Relaxed structures: Cu2AsCl

Biaxial strain was applied to Cu2AsCl in the (0001) plane. Positive strain is tensile. Indices refer to the conventional cell of the ordered crystal (P3m1). The atoms and the rest of the lattice relaxed, so that the only stress is the imposed one.

Cu2AsCl (P3m1), unstable to distortion according to a learned potential, relaxed in PBEsol (GPAW):
{"group": "P3m1", "cell": {"a": 3.321, "c": 6.934}, "sites": [["As", "1b", "1/3", "2/3", 0.454], ["Cl", "1a", 0, 0, 0.9979], ["Cu", "1a", 0, 0, 0.6747], ["Cu", "1c", "2/3", "1/3", 0.222]]}

Cu2AsCl (P3m1), -1% biaxial strain in the (0001) plane, relaxed in PBEsol (GPAW):
{"group": "P3m1", "cell": {"a": 3.287, "c": 6.988}, "sites": [["As", "1b", "1/3", "2/3", 0.454], ["Cl", "1a", 0, 0, 0.9967], ["Cu", "1a", 0, 0, 0.6765], ["Cu", "1c", "2/3", "1/3", 0.2213]]}

Cu2AsCl (P3m1), +1% biaxial strain in the (0001) plane, relaxed in PBEsol (GPAW):
{"group": "P3m1", "cell": {"a": 3.354, "c": 6.88}, "sites": [["As", "1b", "1/3", "2/3", 0.4539], ["Cl", "1a", 0, 0, 0.9991], ["Cu", "1a", 0, 0, 0.6729], ["Cu", "1c", "2/3", "1/3", 0.2227]]}

Cu2AsCl (P3m1), +2% biaxial strain in the (0001) plane, relaxed in PBEsol (GPAW):
{"group": "P3m1", "cell": {"a": 3.387, "c": 6.827}, "sites": [["As", "1b", "1/3", "2/3", 0.4539], ["Cl", "1a", 0, 0, 0.0004], ["Cu", "1a", 0, 0, 0.671], ["Cu", "1c", "2/3", "1/3", 0.2234]]}

Cu2AsCl (P3m1), +2% biaxial strain in the (0001) plane, other dimensions held, relaxed in PBEsol (GPAW):
{"group": "P3m1", "cell": {"a": 3.387, "c": 6.934}, "sites": [["As", "1b", "1/3", "2/3", 0.4539], ["Cl", "1a", 0, 0, 0.9991], ["Cu", "1a", 0, 0, 0.6718], ["Cu", "1c", "2/3", "1/3", 0.2238]]}
